Relaxed surfaces of MoTe2 (P-62c)

Miller indices refer to the conventional cell with roughly a = 9.4 Å, c = 15.6 Å. A slab's termination, or an adsorbate's site, needn't be the most stable one. Unless it was free, the lattice is the bulk crystal's, which may come from another functional.

A (0001) slab (14 Mo and 28 Te atoms), relaxed in r2SCAN:
42
Lattice="9.4242 0 0 -4.7121 8.1616 0 0 0 25.9656" pbc="T T F"
Te 5.385 0.779 7.295
Te -0.672 1.945 7.296
Te 2.695 3.108 7.295
Te 6.057 4.274 7.295
Te 0 5.441 7.294
Te 3.363 6.607 7.296
Te -2.692 7.771 7.296
Mo 0 0 9.082
Mo 3.367 1.165 9.085
Mo 6.732 2.333 9.085
Mo 0.677 3.501 9.083
Mo 4.038 4.663 9.085
Mo -2.019 5.825 9.083
Mo 1.342 6.998 9.083
Te 5.386 0.779 10.877
Te -0.668 1.946 10.87
Te 2.694 3.108 10.877
Te 6.056 4.275 10.877
Te 0 5.441 10.876
Te 3.361 6.61 10.87
Te -2.693 7.767 10.87
Te 2.019 0.395 15.096
Te 8.073 1.552 15.096
Te 4.712 2.721 15.089
Te 1.344 3.887 15.089
Te -2.018 5.054 15.089
Te 4.044 6.215 15.096
Te 0.674 7.382 15.089
Mo 0 0 16.884
Mo 6.054 1.164 16.882
Mo 2.693 2.337 16.882
Mo -0.674 3.498 16.881
Mo 5.389 4.661 16.882
Mo 2.019 5.829 16.881
Mo -1.345 6.996 16.881
Te 2.021 0.391 18.67
Te 8.076 1.555 18.67
Te 4.712 2.721 18.672
Te 1.345 3.888 18.671
Te -2.018 5.053 18.671
Te 4.04 6.216 18.67
Te 0.673 7.382 18.671
